Relaxed structures: amorphous SiO2/HfO2 with an oxide layer of 50% Eu and 50% Ga

Each slab has the added oxide between SiO2 below and HfO2 above. Learned potentials melted, quenched and relaxed it. DFT then relaxed only its middle, for up to 12 steps.

A slab (Eu4Ga4Hf24O108Si24), relaxed in r2SCAN:
164
Lattice="10.5 0 0 0 10.5 0 0 0 29" pbc="T T F"
O 0.076 7.246 5.189
O 2.615 6.814 5.365
O 7.717 6.801 5.718
O 3.907 4.44 5.77
O 1.752 9.341 5.831
O 5.443 2.107 5.856
O 6.523 4.466 5.907
Si 1.427 7.761 5.941
O 3.986 0.092 6.015
O 5.176 6.732 6.008
Si 9.23 7.217 6.118
Si 3.738 6.014 6.198
O 6.92 10.473 6.201
Si 5.208 3.607 6.333
O 9.103 8.836 6.304
Si 5.449 0.635 6.535
Si 6.545 5.991 6.474
Si 2.524 10.424 6.763
O 1.488 1.186 6.989
Si 8.323 10.082 6.972
O 9.348 0.839 7.174
O 10.342 3.313 7.203
O 9.539 5.99 7.163
O 1.266 7.563 7.558
Si 0.108 1.765 7.683
O 3.376 6.123 7.783
O 5.057 3.62 7.949
Si 10.142 4.735 7.983
O 6.45 5.825 8.125
O 5.37 0.556 8.155
O 2.964 9.984 8.282
O 7.96 9.428 8.398
O 1.083 5.178 8.594
Si 2.001 6.512 8.554
Si 5.653 4.68 9.012
Si 4.172 0.146 9.16
O 0.352 1.819 9.247
O 9.159 4.507 9.237
O 6.76 3.567 9.634
O 3.465 1.404 9.999
O 1.783 7.102 10.035
Si 8.622 9.354 9.953
O 9.84 8.236 10.116
O 4.645 9.617 10.286
O 9.245 0.293 10.534
O 5.144 5.01 10.526
Si 10.258 1.572 10.713
Si 9.193 4.519 10.847
Si 0.371 7.226 10.893
O 7.437 8.855 10.92
Si 6.403 3.942 11.175
O 10.204 5.763 11.228
O 9.672 2.986 11.296
Si 2.753 1.573 11.455
O 1.123 1.253 11.585
O 7.787 4.781 11.637
Si 4.251 9.459 11.847
O 3.568 8.007 11.986
O 3.044 3.048 12.081
O 6.277 2.709 12.176
O 3.268 0.226 12.314
O 0.942 7.838 12.297
Si 6.992 8.741 12.483
O 5.587 9.552 12.72
O 2.43 5.721 12.873
Si 2.402 7.369 12.939
O 6.78 7.228 12.961
Si 3.353 4.339 13.111
O 4.913 4.75 13.051
O 8.095 9.575 13.3
Ga 5.779 6.132 13.938
Eu 7.029 2.962 14.223
O 2.557 8.194 14.303
Eu 1.543 10.23 14.321
O 2.843 3.863 14.564
O 9.821 0.316 14.713
Si 8.399 10.017 14.828
O 9.202 3.249 14.945
Eu 0.5 4.735 15.093
O 7.369 0.762 15.246
O 1.301 1.948 15.173
O 6.64 4.959 15.208
O 4.535 6.581 15.227
O -0.001 6.716 15.207
O 3.427 0.295 15.388
O 5.22 2.416 15.612
Ga 10.042 1.856 15.76
O 8.422 8.76 15.792
Hf 3.142 2.24 15.924
O 1.031 9.186 16.294
Ga 5.96 0.958 16.442
Ga 9.969 7.962 16.433
Eu 3.765 8.487 16.359
Hf 5.278 5.303 16.637
O 3.601 4.201 17.159
O 0.359 4.491 17.257
O 5.539 9.898 17.252
O 5.628 7.084 17.493
O 10.123 1.424 17.556
O 2.449 1.477 17.642
O 9.653 6.871 17.941
O 2.808 6.795 17.957
O 9.61 9.448 18.124
Hf 1.005 10.145 18.075
O 6.331 1.737 18.157
O 2.892 9.485 18.262
O 6.237 4.788 18.476
Hf 2.835 4.934 18.899
Hf 10.01 5.064 18.853
Hf 6.039 10.136 19.177
O 8.653 3.503 19.284
Hf 9.549 1.773 19.418
O 1.518 3.486 19.397
Hf 6.197 6.903 19.355
O 7.402 8.622 19.401
Hf 2.793 1.931 19.512
Hf 6.222 3.109 19.502
Hf 2.848 7.97 19.541
Hf 9.402 8.101 19.511
O 4.222 3.411 19.604
O 4.859 8.567 19.659
O 0.933 8.69 19.651
O 0.936 0.903 19.922
O 1.038 5.934 19.9
O 8.175 6.196 19.936
O 4.527 0.79 20.007
O 7.934 0.766 19.976
O 4.288 6.072 19.977
O 2.722 2.094 21.593
O 6.228 2.089 21.591
O 9.731 2.094 21.594
O 2.717 7.342 21.576
O 6.228 7.336 21.573
O 9.734 7.341 21.575
O 2.729 4.813 21.787
O 6.229 4.807 21.777
O 9.729 4.812 21.786
O 2.728 10.066 21.777
O 6.229 10.062 21.77
O 9.732 10.066 21.776
Hf 0.979 0.685 22.074
Hf 4.48 0.68 22.069
Hf 7.981 0.679 22.07
Hf 0.979 5.929 22.065
Hf 4.48 5.924 22.06
Hf 7.979 5.923 22.06
Hf 2.729 3.343 23.18
Hf 6.229 3.34 23.177
Hf 9.729 3.342 23.181
Hf 2.728 8.591 23.162
Hf 6.23 8.588 23.156
Hf 9.731 8.589 23.161
O 4.48 2.044 23.547
O 7.979 2.042 23.549
O 0.978 7.297 23.54
O 4.478 7.295 23.527
O 7.981 7.292 23.528
O 0.978 2.047 23.556
O 0.979 4.492 23.599
O 4.482 4.489 23.599
O 7.976 4.487 23.598
O 0.98 9.739 23.593
O 4.481 9.735 23.588
O 7.978 9.732 23.586

A slab (Eu4Ga4Hf24O108Si24), relaxed in r2SCAN:
164
Lattice="10.5 0 0 0 10.5 0 0 0 29" pbc="T T F"
O 3.533 9.895 5.215
O 1.272 0.677 5.304
O 3.287 2.171 5.271
O 3.229 7.18 5.565
O 9.991 2.781 5.658
Si 2.821 0.724 5.818
O 2.45 4.68 5.782
O 9.232 0.253 6.007
O 5.011 3.895 5.959
Si 0.002 1.269 6.065
O 7.404 2.807 6.115
Si 3.462 3.5 6.178
Si 3.416 8.642 6.246
Si 2.376 6.126 6.476
Si 8.826 3.444 6.586
O 0.836 6.633 6.638
O 8.62 5.064 6.685
Si 6.089 3.212 6.962
O 1.993 8.897 7.042
O 7.237 9.408 7.133
O 4.726 8.61 7.179
Si 8.752 9.887 7.307
O 3.221 0.674 7.425
O 6.768 6.92 7.379
O 9.786 8.64 7.479
O 0.48 1.343 7.625
Si 0.744 7.982 7.568
O 5.498 1.942 7.785
O 3.233 3.182 7.777
Si 7.53 5.58 7.801
Si 6.188 8.374 7.797
O 6.457 4.384 8.014
O 3.021 6.167 7.991
O 9.069 2.975 8.128
Si 3.953 1.817 8.326
O 8.807 0.345 8.626
Si 9.789 1.639 8.685
O 1.167 7.606 9.12
O 8.337 5.748 9.194
O 6.162 8.726 9.35
Si 2.439 6.605 9.451
O 3.813 1.791 9.941
O 10.403 1.731 10.154
O 3.689 7.286 10.235
O 1.886 5.415 10.4
O 6.226 6.349 10.599
Si 7.838 6.149 10.677
O 6.229 1.61 10.856
Eu 6.88 10.033 10.918
O 8.515 7.54 11.086
Si 4.811 2.255 11.166
Si 4.983 7.179 11.193
O 4.743 3.857 11.509
O 8.987 10.357 11.487
Si 9.99 1.114 11.602
O 8.156 4.898 11.726
O 5.245 8.646 11.883
Si 1.459 5.497 11.986
O 9.295 2.379 12.337
O 0.195 4.528 12.258
O 0.748 0.428 12.369
O 1.14 7.003 12.396
Eu 9.987 8.421 12.353
Si 9.22 3.981 12.542
O 4.669 6.317 12.556
O 4.35 1.656 12.68
O 2.648 4.764 12.842
Si 4.253 4.781 12.762
O 6.301 0.043 13.379
O 6.782 2.716 13.544
Si 5.727 1.526 13.643
Ga 5.105 9.108 13.658
O 8.482 8.015 13.852
Eu 1.812 0.821 14.198
O 8.902 4.108 14.168
O 4.852 4.296 14.255
O 3.621 9.815 14.584
O 1.867 2.981 14.703
O 5.899 8.148 14.935
Hf 7.027 4.117 14.958
Si 7.441 7.661 15.007
O 5.131 1.675 15.199
O 10.321 0.878 15.251
O 7.324 6.07 15.386
Hf 3.548 3.441 15.631
Eu 10.472 3.541 15.776
O 0.367 8.489 15.763
Ga 4.291 0.243 16.031
O 0.045 5.695 15.981
Ga 9.668 9.87 15.971
O 2.965 5.164 16.202
O 8.06 8.74 16.206
O 2.916 1.477 16.382
O 7.301 3.008 16.545
Si 0.209 7.119 16.614
O 1.516 7.103 17.678
O 4.278 10.071 17.741
O 9.535 3.096 17.826
O 4.134 3.45 17.794
O 9.523 7.343 17.808
O 9.383 10.438 17.823
O 1.549 3.479 17.874
O 6.912 0.018 18.082
Hf 7.988 1.801 18.111
Hf 2.776 5.305 18.151
O 1.677 10.465 18.157
Hf 7.984 8.809 18.261
Hf 2.588 1.809 18.359
O 3.955 7.01 18.407
Hf 2.721 8.7 18.463
O 6.308 5.32 19.277
O 6.345 8.444 19.343
O 6.452 2.044 19.354
Hf 5.369 10.471 19.445
Hf 0.125 0.002 19.526
Hf 0.032 3.579 19.462
Hf 5.299 3.69 19.481
O 1.208 5.32 19.493
Ga 5.385 6.863 19.622
Hf 10.49 6.885 19.565
O 3.963 1.586 19.837
O 1.124 1.801 19.776
O 1.166 8.628 19.765
O 9.098 1.634 19.905
O 9.121 8.796 19.941
O 3.758 4.959 19.969
O 9.279 5.24 19.982
O 3.878 9.052 20.006
O 5.067 3.478 21.574
O 10.319 3.473 21.59
O 5.068 6.98 21.57
O 10.319 6.975 21.59
O 5.066 10.481 21.573
O 10.317 10.471 21.587
O 2.541 3.478 21.772
O 7.793 3.481 21.779
O 2.538 6.978 21.767
O 7.795 6.983 21.779
O 2.539 10.475 21.769
O 7.791 10.484 21.78
Hf 3.658 1.728 22.055
Hf 8.909 1.731 22.074
Hf 3.657 5.23 22.054
Hf 8.91 5.231 22.075
Hf 3.657 8.728 22.052
Hf 8.909 8.734 22.073
Hf 1.079 3.475 23.169
Hf 6.319 3.482 23.162
Hf 1.077 6.976 23.169
Hf 6.319 6.983 23.159
Hf 1.077 10.474 23.167
Hf 6.318 10.483 23.162
O 5.028 1.734 23.53
O 10.287 1.725 23.543
O 5.026 5.235 23.528
O 10.282 5.223 23.547
O 5.027 8.732 23.526
O 10.282 8.731 23.546
O 2.229 1.724 23.586
O 7.469 1.734 23.596
O 2.225 5.229 23.587
O 7.467 5.233 23.591
O 2.226 8.723 23.587
O 7.467 8.734 23.592

A slab (Eu4Ga4Hf24O108Si24), relaxed in r2SCAN:
164
Lattice="10.5 0 0 0 10.5 0 0 0 29" pbc="T T F"
O 6.418 1.572 5.469
O 6.151 4.342 5.495
O 4.098 6.416 5.47
O 1.29 6.825 5.514
O 8.534 3.008 5.642
O 9.166 7.465 5.614
O 7.341 9.453 5.776
O 0.769 2.7 6.041
Si 6.956 3.012 6.038
O 6.619 6.899 6.046
O 4.811 10.078 6.034
O 10.021 4.987 6.104
Si 5.498 5.743 6.102
Si 6.309 0.128 6.228
Si 10.364 6.546 6.244
Si 2.75 7.057 6.209
Si 7.791 7.989 6.329
Si 9.867 3.431 6.449
O 2.774 8.665 6.44
O 2.642 0.963 6.499
Si 3.431 10.082 6.863
Si 2.055 2.389 6.997
O 3.116 3.634 7.017
O 5.06 5.32 7.609
O 2.64 6.227 7.603
O 6.863 2.955 7.671
O 6.517 0.387 7.813
O 10.346 6.828 7.855
O 8.091 8.083 7.936
O 9.66 3.035 8.024
Si 3.524 4.917 7.962
O 3.594 10.123 8.469
O 1.585 2.335 8.555
Si 6.589 1.735 8.699
Si 9.029 7.041 8.775
O 8.13 5.674 8.949
Si 0.201 2.824 9.237
O 5.147 2.195 9.34
O 3.521 4.432 9.5
O 7.562 1.294 9.89
O 1.448 10.066 9.925
Si 3.086 9.923 10.029
O 10.25 1.632 10.166
Si 4.689 3.506 10.181
O 0.22 4.136 10.195
O 9.597 7.461 10.229
O 5.994 4.449 10.283
Si 7.283 5.383 10.311
O 3.471 8.48 10.638
Si 0.298 0.268 10.82
O 6.809 6.853 10.812
O 9.362 9.986 10.864
Si 7.936 0.242 11.066
O 3.665 0.514 11.141
O 8.311 4.678 11.329
O 6.896 9.484 11.254
O 4.084 3.049 11.601
Si 9.897 4.44 11.577
Si 9.93 7.382 11.817
Si 7.041 8.01 11.907
O 10.462 5.871 12.119
O 0.883 0.527 12.255
Si 3.976 1.582 12.334
O 7.94 1.157 12.384
Eu 3.002 7.493 12.439
O 0.708 8.203 12.398
O 8.537 7.814 12.591
O 10.062 3.318 12.691
O 5.894 7.766 13.031
O 5.409 1.403 13.108
O 2.877 1.694 13.547
Si 6.952 1.348 13.67
Ga 0.997 1.343 13.83
O 4.173 6.166 14.034
O 2.722 9.012 14.004
Ga 0.853 8.867 14.186
O 7.473 2.76 14.371
Ga 9.322 3.257 14.365
Si 5.645 6.847 14.394
O 7.227 0.128 14.649
O 0.14 10.436 14.792
O 6.855 5.97 14.932
O 0.41 2.556 15.043
O 10.385 7.788 15.312
O 5.259 7.935 15.549
Eu 8.604 9.262 15.559
Eu 3.631 2.46 15.668
O 5.091 4.068 15.659
O 4.564 0.374 15.848
O 2.152 4.36 15.8
Ga 3.472 5.627 15.79
O 9.136 4.238 15.882
Hf 3.644 9.151 15.868
O 2.451 7.245 16.066
Hf 7.029 4.137 16.195
Hf 0.584 3.793 16.911
O 1.94 2.024 17.243
Hf 0.794 7.588 17.203
O 2.028 9.536 17.16
O 7.256 9.276 17.331
O 7.161 2.478 17.479
O 4.213 5.831 17.479
O 9.936 9.301 17.506
O 9.949 2.124 17.595
O 10.455 5.786 17.587
O 4.53 2.157 17.718
O 7.371 5.404 17.715
O 4.579 9.205 17.739
Hf 5.718 0.546 17.847
Eu 5.916 7.287 17.815
Hf 0.684 0.51 17.892
O 1.9 4.109 18.662
O 2.053 7.456 18.839
Hf 8.504 2.152 18.994
Hf 8.843 5.896 19.035
Hf 3.14 2.372 19.067
Hf 3.161 5.662 19.138
Hf 8.471 9.221 19.068
O 7.27 0.487 19.182
Hf 3.161 9.185 19.152
O 2.006 0.474 19.347
O 7.484 7.484 19.304
O 4.548 0.445 19.548
O 9.791 0.484 19.513
O 9.353 3.98 19.512
O 9.909 7.593 19.515
O 4.301 4.01 19.646
O 4.465 7.458 19.62
O 3.31 2.25 21.195
O 8.56 2.25 21.198
O 3.31 5.752 21.195
O 8.56 5.751 21.197
O 8.561 9.249 21.197
O 3.311 9.25 21.194
O 0.588 2.248 21.397
O 5.84 2.249 21.393
O 0.588 5.747 21.395
O 5.84 5.749 21.392
O 0.589 9.248 21.394
O 5.839 9.25 21.391
Hf 4.728 0.501 21.679
Hf 9.978 0.496 21.682
Hf 4.727 4 21.678
Hf 9.976 3.997 21.683
Hf 4.726 7.499 21.677
Hf 9.976 7.497 21.682
Hf 2.064 2.247 22.782
Hf 7.313 2.248 22.782
Hf 2.064 5.746 22.782
Hf 7.313 5.748 22.782
Hf 2.065 9.246 22.781
Hf 7.312 9.249 22.781
O 0.919 0.496 23.207
O 3.361 0.499 23.151
O 6.168 0.5 23.204
O 8.61 0.498 23.155
O 0.918 3.997 23.21
O 3.359 3.999 23.15
O 6.168 4 23.206
O 8.609 4 23.156
O 0.92 7.497 23.207
O 3.36 7.5 23.153
O 6.168 7.5 23.204
O 8.61 7.5 23.157

A slab (Eu4Ga4Hf24O108Si24), relaxed in r2SCAN:
164
Lattice="10.5 0 0 0 10.5 0 0 0 29" pbc="T T F"
O 2.559 4.74 5.228
O 4.433 6.752 5.241
O 5.259 4.156 5.297
O 10.474 4.151 5.564
Si 4.066 5.213 5.675
O 2.59 8.597 5.674
O 5.133 9.379 5.737
O 5.955 1.586 5.782
O 7.864 3.404 5.975
O 10.284 9.016 5.952
Si 4.122 8.143 6.08
Si 6.244 3.152 6.162
Si 1.242 4.993 6.179
O 0.971 6.608 6.21
O 7.634 10.082 6.239
Si 6.064 0.06 6.396
Si 1.165 8.214 6.382
Si 9.262 3.897 6.639
Si 8.955 9.348 6.878
O 3.843 5.244 7.274
O 9.126 5.378 7.281
O 8.441 7.936 7.452
O 5.896 3.523 7.707
O 1.379 4.453 7.731
O 4.256 7.725 7.679
O 5.434 0.229 7.895
O 9.848 2.943 7.854
O 1.408 8.662 7.915
O 6.817 6.023 8.055
Si 8.358 6.497 8.131
O 9.446 10.3 8.092
Si 3.867 6.323 8.468
Si 0.545 3.571 8.828
Si 6.134 4.733 8.769
Si 6.136 0.077 9.342
O 2.544 6.709 9.291
O 7.384 1.203 9.427
O 1.77 2.579 9.424
Si 1.862 8.184 9.391
O 7.264 9.368 9.36
Si 8.509 10.491 9.382
O 4.864 5.545 9.463
O 8.581 6.76 9.709
O 6.754 4.04 10.106
O 10.418 4.252 10.124
O 2.828 9.235 10.126
O 4.408 2.857 10.405
O 0.591 7.941 10.372
O 5.085 10.437 10.534
O 9.524 10.408 10.624
Si 2.801 2.572 10.694
Si 5.747 3.35 11.182
Si 8.14 7.086 11.22
Si 3.621 10.146 11.211
O 2.839 1.069 11.359
O 6.832 6.315 11.681
O 2.364 3.628 11.833
O 8.026 8.62 11.777
O 6.528 2.125 11.89
Si 0.315 7.564 11.901
O 9.5 6.551 11.993
Si 9.117 9.798 12.076
Eu 0.21 4.375 12.261
O 5.305 4.342 12.453
O 1.357 6.678 12.724
O 10.405 8.961 12.703
O 3.727 9.474 12.666
O 8.589 0.594 12.843
Si 5.963 5.803 12.958
Si 7.564 1.828 13.103
O 4.769 6.796 13.309
O 8.442 3.169 13.38
O 1.09 3.099 13.931
Ga 4.325 8.403 14.012
Eu 3.244 3.348 14.094
O 6.879 5.591 14.248
O 6.568 1.258 14.275
O 9.883 5.277 14.626
Ga 8.172 4.458 14.758
Eu 1.055 7.121 14.909
O 7.974 9.512 14.956
O 5.315 9.543 15.228
O 2.154 5.173 15.345
Si 6.684 10.451 15.257
Ga 0.558 4.045 15.358
O 3.223 7.733 15.422
O 0.123 0.62 15.668
O 3.042 1.816 15.762
O 4.415 4.005 16.127
O 7.786 3.502 16.236
O 10.446 8.396 16.28
Hf 9.218 10.024 16.429
Ga 1.684 0.811 16.512
O 7.197 0.573 16.709
Hf 3.565 5.679 16.791
O 0.378 3.462 16.967
Eu 4.079 8.991 17.227
Hf 3.924 2.566 17.552
O 1.964 9.746 17.579
O 4.477 0.593 17.717
O 4.97 6.84 17.715
Hf 7.589 2.401 17.761
O 2.027 6.752 17.893
O 9.357 1.194 18.033
O 9.564 6.392 18.015
O 2.003 1.746 18.233
O 3.153 4.403 18.347
Hf 0.285 7.947 18.269
O 9.03 9.132 18.287
O 5.752 2.54 18.459
Hf 0.181 2.743 18.695
O 6.157 9.107 18.92
O 8.72 3.616 18.969
Hf 5.471 0.427 19.523
Hf 5.634 7.344 19.543
Hf 2.252 0.049 19.615
Hf 9.186 5.455 19.637
O 3.796 9.319 19.598
Hf 2.141 5.617 19.676
Hf 9.278 10.496 19.72
O 0.579 4.309 19.787
O 0.555 9.365 19.764
O 7.438 1.006 19.987
O 7.414 6.559 20.081
O 0.421 6.748 20.136
O 0.325 1.328 20.197
O 3.803 1.404 20.188
O 3.852 6.593 20.202
O 2.139 0.12 21.792
O 5.638 0.121 21.792
O 9.141 0.121 21.793
O 2.138 5.372 21.791
O 5.639 5.372 21.791
O 9.14 5.372 21.79
O 2.139 2.646 21.984
O 5.639 2.647 21.987
O 9.137 2.647 21.984
O 2.138 7.898 21.983
O 5.639 7.898 21.986
O 9.138 7.897 21.984
Hf 0.387 1.532 22.274
Hf 3.888 1.531 22.275
Hf 7.388 1.532 22.276
Hf 0.388 6.782 22.273
Hf 3.888 6.783 22.273
Hf 7.388 6.783 22.273
Hf 2.139 4.118 23.374
Hf 5.639 4.118 23.374
Hf 9.138 4.119 23.374
Hf 2.139 9.368 23.375
Hf 5.639 9.368 23.376
Hf 9.14 9.368 23.376
O 0.389 0.162 23.75
O 7.388 0.161 23.749
O 0.388 5.412 23.747
O 3.888 5.412 23.747
O 7.39 5.412 23.747
O 3.888 0.162 23.75
O 0.388 2.971 23.797
O 3.889 2.971 23.8
O 7.388 2.97 23.802
O 0.389 8.22 23.799
O 3.888 8.22 23.799
O 7.389 8.22 23.801

A slab (Eu4Ga4Hf24O108Si24), relaxed in r2SCAN:
164
Lattice="10.5 0 0 0 10.5 0 0 0 29" pbc="T T F"
O 8.712 0.802 5.283
O 0.924 1.578 5.398
O 3.072 6.178 5.439
O 3.571 0.845 5.45
O 9.361 3.34 5.525
O 2.744 3.464 5.539
O 8.337 8.736 5.725
O 6.132 10.405 5.681
O 0.664 5.128 5.846
Si 9.87 1.815 5.863
O 8.807 6.131 5.935
O 4.128 8.732 5.909
Si 2.43 1.911 5.967
Si 7.721 10.218 6.027
Si 2.249 4.91 6.088
Si 4.583 10.281 6.208
Si 9.651 4.77 6.269
Si 3.612 7.319 6.495
Si 8.448 7.494 6.765
O 4.711 6.505 7.374
O 9.931 1.533 7.467
O 7.008 7.413 7.459
O 2.352 7.602 7.505
O 2.51 1.845 7.594
O 7.852 10.403 7.639
O 2.392 4.998 7.712
O 4.439 0.126 7.811
O 9.295 4.494 7.842
O 9.434 7.773 8.043
O 7.606 2.42 8.135
O 6.715 4.896 8.223
Si 6.062 6.389 8.234
Si 8.604 1.15 8.32
Si 2.115 6.365 8.544
Si 3.667 1.329 8.613
Si 7.96 3.932 8.594
O 4.771 2.489 8.989
O 0.749 6.569 9.292
Si 9.905 7.384 9.52
O 3.243 6.477 9.688
O 8.969 0.775 9.838
O 6.092 6.883 9.77
O 2.936 0.637 9.899
O 8.382 3.892 10.207
O 9.986 8.816 10.245
Si 4.517 3.245 10.503
O 9.125 6.336 10.491
O 5.434 4.591 10.619
Si 8.91 9.908 10.724
O 2.988 3.709 10.806
O 0.496 4.321 10.811
Si 9.493 4.851 11.039
O 2.449 8.63 11.015
O 7.417 9.432 11.067
Si 5.75 6.125 11.163
Si 3.059 7.141 11.164
Si 2.696 10.254 11.28
O 5.129 2.365 11.689
Si 1.874 4.473 11.711
O 4.527 6.952 11.832
O 2.077 6.087 11.928
O 1.345 0.385 11.999
Eu 7.154 3.146 12.248
O 6.906 5.809 12.239
O 3.922 10.344 12.245
O 9.346 10.337 12.254
O 9.18 4.546 12.608
Ga 7.441 10.044 12.823
Si 0.111 0.553 13.037
O 6.981 1.211 13.2
O 1.679 3.849 13.191
O 10.067 2.029 13.334
Eu 4.72 1.072 13.781
Ga 10.427 3.759 13.808
Ga 7.171 5.89 14.105
O 7.696 8.791 14.103
O 6.921 4.008 14.309
O 0.238 10.145 14.379
O 4.363 3.329 14.63
O 5.827 6.981 14.641
O 5.283 9.66 14.735
Si 6.283 8.476 14.989
O 8.691 6.303 15.094
O 2.989 1.046 15.194
Si 5.767 3.517 15.402
O 0.188 4.338 15.524
Eu 9.319 8.446 15.75
Eu 2.425 3.192 15.905
Hf 1.611 10.385 15.881
O 6.146 2.037 16.016
O 1.065 8.417 16.184
O 0.767 1.601 16.332
O 5.713 4.679 16.488
Ga 9.4 5.248 16.514
O 6.956 8.523 16.508
O 9.829 6.899 17.601
O 4.057 2.763 17.655
O 9.694 9.801 17.697
O 8.07 5.178 17.845
Hf 5.639 1.483 17.874
O 9.511 3.037 17.872
O 1.773 10.217 17.934
O 4.528 10.19 17.853
O 1.667 3.399 18.198
O 2.122 6.554 18.188
O 5.154 6.849 18.194
Hf 0.92 8.176 18.197
Hf 0.483 1.777 18.283
Hf 5.96 8.755 18.26
Hf 5.996 4.962 18.392
O 7.008 0.11 18.588
O 6.632 2.987 18.77
O 7.533 8.217 19.347
Hf 3.188 3.026 19.442
Hf 8.735 6.537 19.419
Hf 8.723 9.971 19.393
Hf 8.486 3.488 19.457
Hf 3.525 6.873 19.457
Hf 3.191 10.266 19.473
O 2.248 8.501 19.747
O 1.975 1.422 19.782
O 4.305 4.867 19.751
O 4.571 1.441 19.867
O 9.592 1.372 19.851
O 10.016 8.323 19.892
O 4.708 8.612 19.948
O 9.888 4.951 19.972
O 7.226 5.206 20
O 3.453 3.181 21.567
O 8.708 3.2 21.567
O 3.459 6.67 21.573
O 8.711 6.699 21.565
O 3.453 10.194 21.576
O 8.705 10.188 21.575
O 0.73 3.192 21.768
O 5.982 3.19 21.754
O 0.738 6.693 21.765
O 5.984 6.687 21.756
O 0.732 10.19 21.781
O 5.977 10.191 21.77
Hf 4.862 1.442 22.057
Hf 10.119 1.442 22.059
Hf 4.862 4.937 22.051
Hf 10.118 4.945 22.052
Hf 4.87 8.436 22.054
Hf 10.118 8.44 22.064
Hf 7.447 3.195 23.147
Hf 7.452 6.69 23.147
Hf 2.202 3.188 23.156
Hf 2.202 6.684 23.158
Hf 2.203 10.188 23.164
Hf 7.45 10.192 23.155
O 3.492 1.441 23.533
O 8.738 1.449 23.521
O 3.492 4.928 23.527
O 8.739 4.949 23.518
O 3.494 8.432 23.521
O 8.742 8.441 23.53
O 1.051 1.443 23.589
O 6.299 1.447 23.58
O 1.049 4.943 23.585
O 6.297 4.941 23.576
O 1.054 8.435 23.594
O 6.303 8.438 23.578

A slab (Eu4Ga4Hf24O108Si24), relaxed in r2SCAN:
164
Lattice="10.5 0 0 0 10.5 0 0 0 29" pbc="T T F"
O 4.519 5.859 5.212
O 4.384 8.617 5.314
O 6.736 7.377 5.351
O 4.951 3.143 5.547
O 5.227 0.574 5.749
O 8.844 5.83 5.689
Si 5.155 7.275 5.735
O 8.979 3.137 5.888
O 2.621 10.382 6.001
O 0.638 4.596 6.146
Si 4.517 4.554 6.203
Si 4.161 9.939 6.22
Si 8.043 7.101 6.286
O 9.036 8.365 6.348
O 8.569 0.456 6.395
Si 9.541 4.578 6.405
O 1.422 2.11 6.456
Si 5.426 1.963 6.564
Si 8.461 1.982 6.91
O 3.075 4.313 6.896
Si 1.598 0.597 7.037
Si 1.624 3.633 7.01
O 6.899 2.22 7.129
Si 9.264 9.726 7.184
O 0.322 10.137 7.229
O 5.689 4.797 7.31
O 5.017 7.252 7.361
O 7.51 6.721 7.783
O 4.508 1.939 7.918
O 4.37 9.854 7.86
O 9.303 4.631 8.039
Si 6.006 6.187 8.082
O 9.339 2.092 8.291
O 2.257 0.732 8.515
O 1.1 3.578 8.563
Si 3.866 0.668 8.701
O 8.564 9.489 8.652
Si 10.008 3.449 8.923
O 5.605 6.158 9.632
Si 8.654 9.18 10.238
O 4.196 0.646 10.251
O 9.836 3.661 10.472
O 9.424 7.78 10.643
O 7.124 8.9 10.736
O 7.165 3.921 11.002
Si 4.906 5.986 11.062
O 9.291 10.398 11.064
O 3.467 6.743 11.257
Si 8.665 3.991 11.517
O 4.517 4.503 11.499
O 0.915 6.267 11.474
Si 9.917 6.786 11.82
Ga 4.537 0.555 11.989
O 8.976 5.498 12.106
O 5.9 6.836 12.091
Si 6.408 8.379 12.06
Ga 5.799 3.442 12.164
Si 2.28 6.463 12.3
O 5.098 9.292 12.323
Ga 9.537 0.991 12.455
O 5.791 1.688 12.584
O 8.853 2.752 12.576
O 0.765 1.518 12.669
O 2.185 7.952 13.119
O 10.064 7.628 13.238
O 3.154 0.288 13.323
O 7.29 8.498 13.444
O 2.375 5.48 13.582
Si 1.644 0.77 13.749
O 6.122 4.038 13.914
O 8.502 0.351 13.992
Si 0.82 8.291 13.993
O 0.793 9.882 14.066
Eu 4.12 8.762 14.256
Eu 7.761 2.693 14.499
Si 7.641 9.602 14.598
O 6.095 10.206 14.952
O 1.786 1.492 15.218
O 4.111 6.842 15.354
O 1.097 7.699 15.481
O 9.724 2.955 15.622
O 8.083 4.948 15.612
Eu 5.795 5.328 15.595
Hf 2.379 5.673 15.564
O 0.468 5.189 15.979
O 8.102 8.872 15.979
O 4.425 1.361 16.203
O 3.67 4.265 16.181
Si 9.53 4.492 16.199
Si 5.861 0.625 16.327
Ga 2.736 0.366 16.363
O 7.003 1.78 16.377
O 3.533 9.212 16.419
O 0.919 10.198 16.965
Eu 0.487 2.096 17.262
Hf 0.575 8.327 17.432
O 6.083 10.02 17.514
O 5.975 4.268 17.593
O 2.423 6.54 17.616
Hf 3.943 3.039 17.774
O 9.177 6.862 17.76
O 5.818 7.074 17.837
O 9.365 4.125 17.86
Hf 7.661 8.289 17.948
O 2.633 1.348 17.96
O 9.01 1.459 18.035
Hf 3.901 7.958 18.013
Hf 7.446 2.764 18.308
O 1.934 3.774 18.297
O 5.601 1.96 18.473
O 9.551 9.136 18.452
O 1.945 8.696 18.831
Hf 5.817 5.47 19.321
Hf 9.129 5.608 19.333
O 4.21 9.419 19.32
O 4.152 4.264 19.391
Hf 2.355 5.376 19.369
Hf 2.393 0.076 19.542
Hf 5.708 0.244 19.5
Hf 9.113 0.209 19.542
O 7.5 4.277 19.643
O 7.385 9.49 19.56
O 4.006 6.711 19.813
O 7.524 6.789 19.841
O 0.534 0.973 19.865
O 0.511 6.198 19.862
O 7.502 1.504 20.002
O 3.935 1.27 20.107
O 2.264 0.149 21.601
O 5.756 0.147 21.602
O 9.251 0.147 21.603
O 2.26 5.405 21.576
O 5.753 5.401 21.58
O 9.252 5.402 21.577
O 2.26 2.676 21.786
O 5.756 2.674 21.796
O 9.256 2.673 21.791
O 2.263 7.932 21.774
O 5.765 7.93 21.777
O 9.26 7.931 21.775
Hf 0.509 1.561 22.084
Hf 4.008 1.558 22.088
Hf 7.505 1.559 22.089
Hf 0.511 6.816 22.054
Hf 4.012 6.813 22.056
Hf 7.511 6.812 22.058
Hf 2.26 4.154 23.165
Hf 5.756 4.154 23.172
Hf 9.258 4.153 23.167
Hf 2.263 9.392 23.178
Hf 5.763 9.391 23.181
Hf 9.261 9.391 23.18
O 0.507 5.446 23.526
O 4.005 5.445 23.533
O 7.505 5.446 23.535
O 0.51 0.187 23.553
O 4.01 0.185 23.562
O 7.505 0.188 23.564
O 0.51 3.006 23.601
O 4.005 3.003 23.608
O 7.508 3.006 23.607
O 0.512 8.243 23.592
O 4.014 8.242 23.592
O 7.515 8.242 23.598
